Relaxed structures from a DFT study of the reaction BH2* → BH* + H* (decomposition of an adsorbed fragment; the group's H moves to a surface Si atom that is three or more bonds from its site, and its B atom bonds to a surface Ge atom that is bonded to its site) at the two atoms of one dimer (Ge-BH2 and Ge-H) on otherwise clean Si(001)-2×1

They can include metastable forms and reference structures, such as a clean host or a free molecule. Learned potentials proposed many of the starting structures, and made any amorphous part.

A slab (BGe2H35Si110), relaxed in r2SCAN+rVV10 with the first 64 atoms held:
148
Lattice="15.3748 0 0 0 15.3748 0 0 0 25" pbc="T T F"
H 1.922 0.789 6
H 5.766 0.789 6
H 9.609 0.789 6
H 13.453 0.789 6
H 1.922 3.055 6
H 5.766 3.055 6
H 9.609 3.055 6
H 13.453 3.055 6
H 1.922 4.633 6
H 5.766 4.633 6
H 9.609 4.633 6
H 13.453 4.633 6
H 1.922 6.899 6
H 5.766 6.899 6
H 9.609 6.899 6
H 13.453 6.899 6
H 1.922 8.476 6
H 5.766 8.476 6
H 9.609 8.476 6
H 13.453 8.476 6
H 1.922 10.742 6
H 5.766 10.742 6
H 9.609 10.742 6
H 13.453 10.742 6
H 1.922 12.32 6
H 5.766 12.32 6
H 9.609 12.32 6
H 13.453 12.32 6
H 1.922 14.586 6
H 5.766 14.586 6
H 9.609 14.586 6
H 13.453 14.586 6
Si 1.922 1.922 6.968
Si 5.766 1.922 6.968
Si 9.609 1.922 6.968
Si 13.453 1.922 6.968
Si 1.922 5.766 6.968
Si 5.766 5.766 6.968
Si 9.609 5.766 6.968
Si 13.453 5.766 6.968
Si 1.922 9.609 6.968
Si 5.766 9.609 6.968
Si 9.609 9.609 6.968
Si 13.453 9.609 6.968
Si 1.922 13.453 6.968
Si 5.766 13.453 6.968
Si 9.609 13.453 6.968
Si 13.453 13.453 6.968
Si 0 1.922 8.327
Si 3.844 1.922 8.327
Si 7.687 1.922 8.327
Si 11.531 1.922 8.327
Si 0 5.766 8.327
Si 3.844 5.766 8.327
Si 7.687 5.766 8.327
Si 11.531 5.766 8.327
Si 0 9.609 8.327
Si 3.844 9.609 8.327
Si 7.687 9.609 8.327
Si 11.531 9.609 8.327
Si 0 13.453 8.327
Si 3.844 13.453 8.327
Si 7.687 13.453 8.327
Si 11.531 13.453 8.327
Si 3.86 0 9.686
Si 7.621 0 9.679
Si 11.547 0 9.685
Si 15.311 0 9.681
Si 3.901 3.84 9.675
Si 7.681 3.845 9.691
Si 11.584 3.847 9.693
Si 15.358 3.841 9.68
Si 3.857 7.687 9.684
Si 7.631 7.687 9.679
Si 11.556 7.687 9.682
Si 15.309 7.687 9.682
Si 3.901 11.535 9.675
Si 7.681 11.53 9.691
Si 11.584 11.528 9.693
Si 15.358 11.534 9.68
Si 1.89 0 10.941
Si 9.575 0 10.935
Si 1.951 3.841 10.937
Si 1.889 7.687 10.941
Si 9.587 7.687 10.936
Si 1.951 11.534 10.937
Si 9.635 3.864 10.981
Si 9.635 11.511 10.981
Si 5.738 0 11.143
Si 13.427 0 11.14
Si 5.788 3.828 11.122
Si 13.485 3.836 11.134
Si 5.742 7.687 11.129
Si 13.429 7.687 11.147
Si 5.788 11.546 11.122
Si 13.485 11.539 11.134
Si 1.924 1.922 12.267
Si 9.606 1.916 12.275
Si 1.919 5.762 12.265
Si 9.655 5.807 12.302
Si 1.92 9.612 12.264
Si 9.655 9.568 12.302
Si 1.924 13.453 12.268
Si 9.606 13.459 12.276
Si 13.458 1.917 12.55
Si 5.739 5.749 12.513
Si 13.456 5.748 12.539
Si 5.739 9.625 12.513
Si 13.456 9.627 12.539
Si 13.458 13.457 12.549
Si 5.769 1.921 12.553
Si 5.768 13.453 12.553
Si 0.111 1.812 13.806
Si 7.793 1.792 13.816
Si 3.739 2.032 13.802
Si 11.429 2.008 13.804
Si 3.734 5.65 13.797
Si 11.447 5.709 13.808
Si 7.759 5.766 13.757
Si 0.103 5.867 13.796
Si 0.104 9.507 13.796
Si 7.759 9.606 13.756
Si 3.734 9.726 13.797
Si 11.448 9.667 13.808
Si 3.74 13.344 13.803
Si 11.43 13.368 13.804
Si 0.111 13.561 13.806
Si 7.792 13.581 13.816
Si 2.863 0 14.538
Si 10.522 0 14.55
Si 0.995 3.843 14.537
Si 8.722 3.792 14.543
Si 2.861 7.688 14.522
Si 0.996 11.53 14.537
Si 8.72 11.581 14.542
Ge 8.247 7.686 15.089
Ge 11.278 7.688 15.135
Si 10.935 3.851 15.209
Si 0.638 7.687 15.244
Si 10.934 11.525 15.208
Si 0.641 -0.001 15.263
Si 8.295 -0.001 15.297
Si 3.221 3.842 15.268
Si 3.221 11.533 15.268
H 12.415 7.688 16.182
B 9.579 7.688 16.551
H 9.707 6.643 17.121
H 9.704 8.735 17.12

A slab (BGe2H35Si110), relaxed in r2SCAN+rVV10 with the first 64 atoms held:
148
Lattice="15.3748 0 0 0 15.3748 0 0 0 25" pbc="T T F"
H 1.922 0.789 6
H 5.766 0.789 6
H 9.609 0.789 6
H 13.453 0.789 6
H 1.922 3.055 6
H 5.766 3.055 6
H 9.609 3.055 6
H 13.453 3.055 6
H 1.922 4.633 6
H 5.766 4.633 6
H 9.609 4.633 6
H 13.453 4.633 6
H 1.922 6.899 6
H 5.766 6.899 6
H 9.609 6.899 6
H 13.453 6.899 6
H 1.922 8.476 6
H 5.766 8.476 6
H 9.609 8.476 6
H 13.453 8.476 6
H 1.922 10.742 6
H 5.766 10.742 6
H 9.609 10.742 6
H 13.453 10.742 6
H 1.922 12.32 6
H 5.766 12.32 6
H 9.609 12.32 6
H 13.453 12.32 6
H 1.922 14.586 6
H 5.766 14.586 6
H 9.609 14.586 6
H 13.453 14.586 6
Si 1.922 1.922 6.968
Si 5.766 1.922 6.968
Si 9.609 1.922 6.968
Si 13.453 1.922 6.968
Si 1.922 5.766 6.968
Si 5.766 5.766 6.968
Si 9.609 5.766 6.968
Si 13.453 5.766 6.968
Si 1.922 9.609 6.968
Si 5.766 9.609 6.968
Si 9.609 9.609 6.968
Si 13.453 9.609 6.968
Si 1.922 13.453 6.968
Si 5.766 13.453 6.968
Si 9.609 13.453 6.968
Si 13.453 13.453 6.968
Si 0 1.922 8.327
Si 3.844 1.922 8.327
Si 7.687 1.922 8.327
Si 11.531 1.922 8.327
Si 0 5.766 8.327
Si 3.844 5.766 8.327
Si 7.687 5.766 8.327
Si 11.531 5.766 8.327
Si 0 9.609 8.327
Si 3.844 9.609 8.327
Si 7.687 9.609 8.327
Si 11.531 9.609 8.327
Si 0 13.453 8.327
Si 3.844 13.453 8.327
Si 7.687 13.453 8.327
Si 11.531 13.453 8.327
Si 3.909 0 9.681
Si 7.674 0 9.685
Si 11.599 0 9.68
Si 15.359 0 9.687
Si 3.858 3.841 9.68
Si 7.639 3.847 9.694
Si 11.54 3.847 9.694
Si 15.317 3.839 9.674
Si 3.903 7.687 9.679
Si 7.662 7.687 9.678
Si 11.586 7.687 9.684
Si 15.354 7.687 9.682
Si 3.858 11.534 9.679
Si 7.639 11.528 9.693
Si 11.54 11.528 9.694
Si 15.316 11.536 9.674
Si 1.956 0 10.939
Si 9.646 0 10.937
Si 1.891 3.84 10.937
Si 1.948 7.687 10.936
Si 9.623 7.687 10.938
Si 1.891 11.534 10.937
Si 9.584 3.868 10.989
Si 9.584 11.506 10.988
Si 5.795 0 11.139
Si 13.483 0 11.145
Si 5.734 3.834 11.128
Si 13.435 3.828 11.124
Si 5.786 7.688 11.134
Si 13.477 7.688 11.137
Si 5.734 11.541 11.128
Si 13.435 11.547 11.124
Si 1.923 1.921 12.267
Si 9.616 1.916 12.279
Si 1.919 5.764 12.26
Si 9.596 5.813 12.315
Si 1.919 9.611 12.26
Si 9.596 9.561 12.315
Si 1.923 13.453 12.266
Si 9.616 13.458 12.277
Si 5.763 1.919 12.547
Si 13.474 5.744 12.518
Si 5.752 5.752 12.524
Si 5.752 9.624 12.523
Si 13.473 9.631 12.517
Si 5.763 13.456 12.547
Si 13.452 1.92 12.555
Si 13.452 13.455 12.556
Si 3.739 1.816 13.803
Si 11.428 1.795 13.821
Si 0.109 2.026 13.803
Si 7.79 2.013 13.803
Si 0.109 5.653 13.796
Si 7.753 5.676 13.8
Si 11.466 5.801 13.774
Si 3.735 5.87 13.787
Si 3.735 9.508 13.786
Si 11.465 9.574 13.774
Si 0.109 9.721 13.796
Si 7.753 9.699 13.8
Si 0.109 13.346 13.803
Si 7.79 13.363 13.802
Si 3.739 13.562 13.803
Si 11.427 13.58 13.821
Si 1.001 -0.001 14.536
Si 8.684 0 14.549
Si 2.854 3.844 14.535
Si 10.519 3.808 14.533
Si 0.99 7.687 14.527
Si 2.853 11.534 14.534
Si 10.518 11.567 14.534
Ge 8.15 7.688 15.012
Si 8.304 3.845 15.217
Si 3.22 7.689 15.244
Ge 11.216 7.687 15.241
Si 8.304 11.531 15.216
Si 3.223 0.002 15.264
Si 10.908 0.001 15.296
Si 0.629 3.843 15.261
Si 0.629 11.531 15.262
H 12.46 7.687 16.159
B 9.487 7.686 16.496
H 9.572 6.645 17.089
H 9.573 8.727 17.091

A slab (BGe2H37Si110), relaxed in r2SCAN+rVV10 with the first 64 atoms held:
150
Lattice="15.3748 0 0 0 15.3748 0 0 0 25" pbc="T T F"
H 1.922 0.789 6
H 5.766 0.789 6
H 9.609 0.789 6
H 13.453 0.789 6
H 1.922 3.055 6
H 5.766 3.055 6
H 9.609 3.055 6
H 13.453 3.055 6
H 1.922 4.633 6
H 5.766 4.633 6
H 9.609 4.633 6
H 13.453 4.633 6
H 1.922 6.899 6
H 5.766 6.899 6
H 9.609 6.899 6
H 13.453 6.899 6
H 1.922 8.476 6
H 5.766 8.476 6
H 9.609 8.476 6
H 13.453 8.476 6
H 1.922 10.742 6
H 5.766 10.742 6
H 9.609 10.742 6
H 13.453 10.742 6
H 1.922 12.32 6
H 5.766 12.32 6
H 9.609 12.32 6
H 13.453 12.32 6
H 1.922 14.586 6
H 5.766 14.586 6
H 9.609 14.586 6
H 13.453 14.586 6
Si 1.922 1.922 6.968
Si 5.766 1.922 6.968
Si 9.609 1.922 6.968
Si 13.453 1.922 6.968
Si 1.922 5.766 6.968
Si 5.766 5.766 6.968
Si 9.609 5.766 6.968
Si 13.453 5.766 6.968
Si 1.922 9.609 6.968
Si 5.766 9.609 6.968
Si 9.609 9.609 6.968
Si 13.453 9.609 6.968
Si 1.922 13.453 6.968
Si 5.766 13.453 6.968
Si 9.609 13.453 6.968
Si 13.453 13.453 6.968
Si 0 1.922 8.327
Si 3.844 1.922 8.327
Si 7.687 1.922 8.327
Si 11.531 1.922 8.327
Si 0 5.766 8.327
Si 3.844 5.766 8.327
Si 7.687 5.766 8.327
Si 11.531 5.766 8.327
Si 0 9.609 8.327
Si 3.844 9.609 8.327
Si 7.687 9.609 8.327
Si 11.531 9.609 8.327
Si 0 13.453 8.327
Si 3.844 13.453 8.327
Si 7.687 13.453 8.327
Si 11.531 13.453 8.327
Si 7.673 -0.001 9.686
Si 11.59 0.001 9.686
Si 15.354 0 9.687
Si 3.859 3.841 9.68
Si 7.644 3.849 9.692
Si 11.546 3.847 9.688
Si 15.32 3.84 9.673
Si 3.902 7.688 9.678
Si 7.659 7.686 9.681
Si 11.586 7.685 9.684
Si 15.357 7.687 9.683
Si 3.861 11.534 9.682
Si 7.639 11.527 9.696
Si 11.535 11.529 9.695
Si 15.319 11.536 9.673
Si 3.903 15.373 9.678
Si 1.951 -0.001 10.939
Si 1.893 3.842 10.94
Si 1.95 7.689 10.939
Si 9.623 7.676 10.937
Si 1.893 11.532 10.938
Si 9.636 0.004 10.953
Si 9.595 3.88 10.979
Si 9.582 11.501 10.996
Si 13.477 0.004 11.147
Si 5.739 3.836 11.123
Si 13.44 3.827 11.12
Si 5.781 7.691 11.135
Si 13.478 7.686 11.135
Si 5.737 11.538 11.134
Si 13.434 11.551 11.118
Si 5.789 15.367 11.132
Si 1.92 1.919 12.267
Si 9.642 1.935 12.262
Si 1.924 5.766 12.264
Si 9.61 5.813 12.318
Si 9.58 9.546 12.311
Si 1.922 9.611 12.266
Si 1.921 13.452 12.266
Si 9.614 13.454 12.291
Si 5.752 1.913 12.528
Si 13.473 5.743 12.515
Si 5.748 5.751 12.52
Si 5.756 9.624 12.536
Si 13.481 9.635 12.507
Si 13.445 1.923 12.555
Si 5.763 13.456 12.554
Si 13.454 13.455 12.553
Si 11.462 9.587 13.741
Si 3.736 1.811 13.801
Si 11.408 1.87 13.801
Si 0.102 2.027 13.801
Si 7.792 1.951 13.751
Si 0.106 5.652 13.792
Si 7.762 5.757 13.767
Si 11.462 5.753 13.763
Si 3.739 5.874 13.796
Si 3.737 9.505 13.798
Si 0.106 9.726 13.797
Si 7.77 9.661 13.797
Si 0.108 13.345 13.804
Si 7.788 13.357 13.823
Si 3.734 13.56 13.803
Si 11.436 13.579 13.828
Si 0.99 0.001 14.537
Si 2.859 3.844 14.531
Si 0.977 7.687 14.52
Si 2.848 11.53 14.536
Si 10.517 11.571 14.541
Si 8.732 15.351 14.55
Si 8.431 3.849 14.987
Si 10.842 3.831 14.979
Ge 7.833 7.692 15.182
Ge 11.348 7.677 15.194
Si 8.298 11.507 15.204
Si 3.214 -0.001 15.263
Si 10.948 0.036 15.254
Si 0.635 3.843 15.253
Si 3.202 7.689 15.251
Si 0.624 11.532 15.269
H 6.577 7.686 16.069
H 12.614 7.714 16.068
B 9.585 7.749 16.206
H 7.881 3.821 16.374
H 11.353 3.85 16.382
H 9.595 7.859 17.394

A slab (BGe2H35Si110), relaxed in r2SCAN+rVV10 with the first 64 atoms held:
148
Lattice="15.3748 0 0 0 15.3748 0 0 0 25" pbc="T T F"
H 1.922 0.789 6
H 5.766 0.789 6
H 9.609 0.789 6
H 13.453 0.789 6
H 1.922 3.055 6
H 5.766 3.055 6
H 9.609 3.055 6
H 13.453 3.055 6
H 1.922 4.633 6
H 5.766 4.633 6
H 9.609 4.633 6
H 13.453 4.633 6
H 1.922 6.899 6
H 5.766 6.899 6
H 9.609 6.899 6
H 13.453 6.899 6
H 1.922 8.476 6
H 5.766 8.476 6
H 9.609 8.476 6
H 13.453 8.476 6
H 1.922 10.742 6
H 5.766 10.742 6
H 9.609 10.742 6
H 13.453 10.742 6
H 1.922 12.32 6
H 5.766 12.32 6
H 9.609 12.32 6
H 13.453 12.32 6
H 1.922 14.586 6
H 5.766 14.586 6
H 9.609 14.586 6
H 13.453 14.586 6
Si 1.922 1.922 6.968
Si 5.766 1.922 6.968
Si 9.609 1.922 6.968
Si 13.453 1.922 6.968
Si 1.922 5.766 6.968
Si 5.766 5.766 6.968
Si 9.609 5.766 6.968
Si 13.453 5.766 6.968
Si 1.922 9.609 6.968
Si 5.766 9.609 6.968
Si 9.609 9.609 6.968
Si 13.453 9.609 6.968
Si 1.922 13.453 6.968
Si 5.766 13.453 6.968
Si 9.609 13.453 6.968
Si 13.453 13.453 6.968
Si 0 1.922 8.327
Si 3.844 1.922 8.327
Si 7.687 1.922 8.327
Si 11.531 1.922 8.327
Si 0 5.766 8.327
Si 3.844 5.766 8.327
Si 7.687 5.766 8.327
Si 11.531 5.766 8.327
Si 0 9.609 8.327
Si 3.844 9.609 8.327
Si 7.687 9.609 8.327
Si 11.531 9.609 8.327
Si 0 13.453 8.327
Si 3.844 13.453 8.327
Si 7.687 13.453 8.327
Si 11.531 13.453 8.327
Si 3.903 -0.001 9.677
Si 7.674 -0.001 9.685
Si 11.592 0.001 9.684
Si 15.355 -0.001 9.686
Si 3.861 3.841 9.679
Si 7.648 3.849 9.694
Si 11.546 3.846 9.689
Si 15.321 3.839 9.672
Si 3.901 7.689 9.678
Si 7.662 7.686 9.684
Si 11.579 7.685 9.69
Si 15.354 7.688 9.682
Si 3.858 11.535 9.678
Si 7.641 11.527 9.695
Si 11.538 11.528 9.693
Si 15.318 11.536 9.672
Si 1.951 -0.001 10.938
Si 9.638 0.002 10.949
Si 1.894 3.842 10.937
Si 1.948 7.689 10.937
Si 1.891 11.534 10.938
Si 9.596 3.873 10.986
Si 9.617 7.674 10.957
Si 9.587 11.495 10.993
Si 13.479 0.001 11.144
Si 5.74 3.84 11.123
Si 13.441 3.824 11.119
Si 5.782 7.697 11.136
Si 13.476 7.686 11.134
Si 5.733 11.545 11.125
Si 13.434 11.55 11.118
Si 5.788 15.37 11.129
Si 1.921 1.921 12.265
Si 9.647 1.928 12.272
Si 1.924 5.766 12.261
Si 9.622 5.799 12.338
Si 1.918 9.611 12.263
Si 9.575 9.551 12.326
Si 9.614 13.449 12.281
Si 1.922 13.454 12.266
Si 5.746 1.917 12.526
Si 13.479 5.741 12.51
Si 5.744 5.756 12.52
Si 5.744 9.636 12.526
Si 13.477 9.635 12.508
Si 5.762 13.459 12.547
Si 13.447 1.918 12.554
Si 13.451 13.454 12.553
Si 3.734 1.814 13.8
Si 11.417 1.85 13.805
Si 0.104 2.028 13.797
Si 7.778 1.951 13.758
Si 0.11 5.653 13.79
Si 7.748 5.75 13.78
Si 11.482 5.74 13.776
Si 3.736 5.876 13.794
Si 3.732 9.509 13.793
Si 11.463 9.577 13.756
Si 0.104 9.723 13.796
Si 7.742 9.705 13.805
Si 0.106 13.347 13.801
Si 7.79 13.364 13.806
Si 3.736 13.562 13.803
Si 11.429 13.574 13.823
Si 0.992 0.002 14.534
Si 2.855 3.847 14.531
Si 0.982 7.687 14.524
Si 2.848 11.534 14.535
Si 10.511 11.565 14.539
Si 8.727 15.357 14.546
Si 8.467 3.846 14.929
Si 10.866 3.813 14.981
Ge 7.921 7.72 15.113
Ge 11.399 7.639 15.215
Si 8.294 11.537 15.219
Si 3.216 0.001 15.263
Si 10.943 0.022 15.264
Si 0.631 3.843 15.253
Si 3.211 7.693 15.251
Si 0.624 11.533 15.261
H 12.675 7.728 16.075
B 9.632 8.116 16.086
H 11.362 3.832 16.388
H 9.648 8.85 17.028

A slab (BGe2H35Si110), relaxed in r2SCAN+rVV10 with the first 64 atoms held:
148
Lattice="15.3748 0 0 0 15.3748 0 0 0 25" pbc="T T F"
H 1.922 0.789 6
H 5.766 0.789 6
H 9.609 0.789 6
H 13.453 0.789 6
H 1.922 3.055 6
H 5.766 3.055 6
H 9.609 3.055 6
H 13.453 3.055 6
H 1.922 4.633 6
H 5.766 4.633 6
H 9.609 4.633 6
H 13.453 4.633 6
H 1.922 6.899 6
H 5.766 6.899 6
H 9.609 6.899 6
H 13.453 6.899 6
H 1.922 8.476 6
H 5.766 8.476 6
H 9.609 8.476 6
H 13.453 8.476 6
H 1.922 10.742 6
H 5.766 10.742 6
H 9.609 10.742 6
H 13.453 10.742 6
H 1.922 12.32 6
H 5.766 12.32 6
H 9.609 12.32 6
H 13.453 12.32 6
H 1.922 14.586 6
H 5.766 14.586 6
H 9.609 14.586 6
H 13.453 14.586 6
Si 1.922 1.922 6.968
Si 5.766 1.922 6.968
Si 9.609 1.922 6.968
Si 13.453 1.922 6.968
Si 1.922 5.766 6.968
Si 5.766 5.766 6.968
Si 9.609 5.766 6.968
Si 13.453 5.766 6.968
Si 1.922 9.609 6.968
Si 5.766 9.609 6.968
Si 9.609 9.609 6.968
Si 13.453 9.609 6.968
Si 1.922 13.453 6.968
Si 5.766 13.453 6.968
Si 9.609 13.453 6.968
Si 13.453 13.453 6.968
Si 0 1.922 8.327
Si 3.844 1.922 8.327
Si 7.687 1.922 8.327
Si 11.531 1.922 8.327
Si 0 5.766 8.327
Si 3.844 5.766 8.327
Si 7.687 5.766 8.327
Si 11.531 5.766 8.327
Si 0 9.609 8.327
Si 3.844 9.609 8.327
Si 7.687 9.609 8.327
Si 11.531 9.609 8.327
Si 0 13.453 8.327
Si 3.844 13.453 8.327
Si 7.687 13.453 8.327
Si 11.531 13.453 8.327
Si 3.891 0.002 9.67
Si 11.569 -0.001 9.692
Si 15.35 0.003 9.684
Si 3.875 3.841 9.687
Si 7.662 3.845 9.706
Si 11.558 3.847 9.686
Si 15.33 3.841 9.673
Si 3.896 7.687 9.674
Si 7.657 7.693 9.69
Si 11.568 7.689 9.701
Si 15.352 7.685 9.687
Si 3.87 11.535 9.679
Si 7.641 11.528 9.69
Si 11.55 11.527 9.68
Si 15.335 11.534 9.663
Si 7.651 15.369 9.68
Si 1.944 0.003 10.939
Si 1.903 3.846 10.939
Si 1.949 7.686 10.941
Si 1.903 11.531 10.935
Si 9.624 3.881 10.993
Si 9.608 7.677 10.981
Si 9.6 11.481 10.967
Si 9.605 15.369 10.957
Si 5.764 0.006 11.123
Si 13.466 0.018 11.135
Si 5.757 3.841 11.141
Si 13.451 3.839 11.117
Si 5.768 7.687 11.131
Si 13.47 7.668 11.14
Si 5.743 11.543 11.133
Si 13.45 11.538 11.092
Si 1.921 1.924 12.266
Si 9.602 1.923 12.286
Si 1.927 5.765 12.271
Si 1.924 9.611 12.264
Si 9.541 13.416 12.264
Si 1.921 13.453 12.258
Si 9.622 5.795 12.362
Si 9.555 9.584 12.35
Si 5.761 1.914 12.545
Si 13.455 1.933 12.549
Si 13.455 5.734 12.541
Si 5.766 5.758 12.535
Si 5.741 9.621 12.521
Si 13.502 9.631 12.489
Si 5.746 13.473 12.535
Si 13.5 13.451 12.5
Si 11.501 9.522 13.739
Si 11.475 13.47 13.737
Si 3.735 1.815 13.799
Si 7.782 1.827 13.808
Si 0.106 2.04 13.802
Si 11.431 2.032 13.817
Si 0.103 5.65 13.793
Si 11.455 5.683 13.824
Si 3.748 5.878 13.8
Si 7.747 5.874 13.834
Si 3.737 9.5 13.799
Si 7.708 9.558 13.84
Si 0.113 9.719 13.793
Si 0.118 13.342 13.799
Si 7.761 13.539 13.796
Si 3.727 13.565 13.797
Si 0.982 0.007 14.531
Si 10.456 0.044 14.524
Si 2.863 3.851 14.534
Si 8.659 3.864 14.514
Si 0.979 7.68 14.525
Si 2.851 11.529 14.529
Si 10.608 11.499 14.542
Si 8.26 11.554 14.948
Si 10.882 3.847 15.227
Ge 11.343 7.609 15.228
Si 8.254 15.365 15.248
Si 3.202 0.002 15.257
Si 0.638 3.848 15.262
Si 3.207 7.689 15.256
Si 0.625 11.528 15.264
Ge 7.682 7.729 15.398
B 9.556 8.265 15.945
H 12.61 7.725 16.104
H 7.994 11.58 16.415
H 9.666 9.193 16.7

A slab (BGe2H35Si110), relaxed in r2SCAN+rVV10 with the first 64 atoms held:
148
Lattice="15.3748 0 0 0 15.3748 0 0 0 25" pbc="T T F"
H 1.922 0.789 6
H 5.766 0.789 6
H 9.609 0.789 6
H 13.453 0.789 6
H 1.922 3.055 6
H 5.766 3.055 6
H 9.609 3.055 6
H 13.453 3.055 6
H 1.922 4.633 6
H 5.766 4.633 6
H 9.609 4.633 6
H 13.453 4.633 6
H 1.922 6.899 6
H 5.766 6.899 6
H 9.609 6.899 6
H 13.453 6.899 6
H 1.922 8.476 6
H 5.766 8.476 6
H 9.609 8.476 6
H 13.453 8.476 6
H 1.922 10.742 6
H 5.766 10.742 6
H 9.609 10.742 6
H 13.453 10.742 6
H 1.922 12.32 6
H 5.766 12.32 6
H 9.609 12.32 6
H 13.453 12.32 6
H 1.922 14.586 6
H 5.766 14.586 6
H 9.609 14.586 6
H 13.453 14.586 6
Si 1.922 1.922 6.968
Si 5.766 1.922 6.968
Si 9.609 1.922 6.968
Si 13.453 1.922 6.968
Si 1.922 5.766 6.968
Si 5.766 5.766 6.968
Si 9.609 5.766 6.968
Si 13.453 5.766 6.968
Si 1.922 9.609 6.968
Si 5.766 9.609 6.968
Si 9.609 9.609 6.968
Si 13.453 9.609 6.968
Si 1.922 13.453 6.968
Si 5.766 13.453 6.968
Si 9.609 13.453 6.968
Si 13.453 13.453 6.968
Si 0 1.922 8.327
Si 3.844 1.922 8.327
Si 7.687 1.922 8.327
Si 11.531 1.922 8.327
Si 0 5.766 8.327
Si 3.844 5.766 8.327
Si 7.687 5.766 8.327
Si 11.531 5.766 8.327
Si 0 9.609 8.327
Si 3.844 9.609 8.327
Si 7.687 9.609 8.327
Si 11.531 9.609 8.327
Si 0 13.453 8.327
Si 3.844 13.453 8.327
Si 7.687 13.453 8.327
Si 11.531 13.453 8.327
Si 7.651 0.005 9.679
Si 11.57 0.001 9.691
Si 3.87 3.84 9.679
Si 7.643 3.847 9.691
Si 11.548 3.848 9.681
Si 15.335 3.841 9.663
Si 3.897 7.688 9.674
Si 7.656 7.682 9.69
Si 11.568 7.686 9.701
Si 15.352 7.69 9.687
Si 3.874 11.534 9.686
Si 7.662 11.529 9.706
Si 11.557 11.528 9.686
Si 15.329 11.533 9.673
Si 3.891 15.373 9.67
Si 15.351 15.372 9.684
Si 1.903 3.845 10.935
Si 1.949 7.69 10.941
Si 1.903 11.528 10.939
Si 1.944 15.371 10.939
Si 9.605 0.005 10.956
Si 9.599 3.893 10.971
Si 9.608 7.694 10.98
Si 9.623 11.493 10.994
Si 5.744 3.833 11.134
Si 13.45 3.837 11.092
Si 5.768 7.688 11.132
Si 13.471 7.705 11.14
Si 5.755 11.535 11.14
Si 13.45 11.535 11.117
Si 5.764 15.37 11.123
Si 13.467 15.356 11.135
Si 1.921 1.922 12.257
Si 9.542 1.955 12.266
Si 1.926 5.764 12.264
Si 1.926 9.61 12.273
Si 1.92 13.45 12.266
Si 9.599 13.453 12.289
Si 9.557 5.79 12.354
Si 9.621 9.577 12.361
Si 5.747 1.903 12.535
Si 13.5 1.923 12.499
Si 13.502 5.743 12.489
Si 5.746 5.755 12.524
Si 5.766 9.618 12.533
Si 13.454 9.639 12.542
Si 13.455 13.441 12.55
Si 5.759 13.461 12.544
Si 11.476 1.905 13.735
Si 11.502 5.846 13.739
Si 3.728 1.812 13.796
Si 7.762 1.837 13.796
Si 0.117 2.031 13.798
Si 0.114 5.655 13.794
Si 7.712 5.822 13.846
Si 3.74 5.878 13.8
Si 3.749 9.498 13.798
Si 7.745 9.502 13.832
Si 0.102 9.725 13.794
Si 11.451 9.687 13.824
Si 0.106 13.332 13.803
Si 11.434 13.34 13.819
Si 7.778 13.548 13.809
Si 3.735 13.562 13.8
Si 2.853 3.849 14.528
Si 0.981 7.694 14.525
Si 2.863 11.526 14.533
Si 8.655 11.512 14.514
Si 10.46 15.33 14.522
Si 0.981 15.366 14.53
Si 10.614 3.872 14.551
Si 8.265 3.822 14.95
Si 8.256 0.01 15.245
Ge 11.327 7.759 15.225
Si 10.88 11.524 15.225
Si 3.202 0.001 15.256
Si 0.626 3.845 15.262
Si 3.209 7.689 15.256
Si 0.639 11.525 15.264
Ge 7.656 7.653 15.406
B 9.533 7.111 15.936
H 12.589 7.64 16.108
H 7.988 3.788 16.415
H 9.641 6.179 16.687
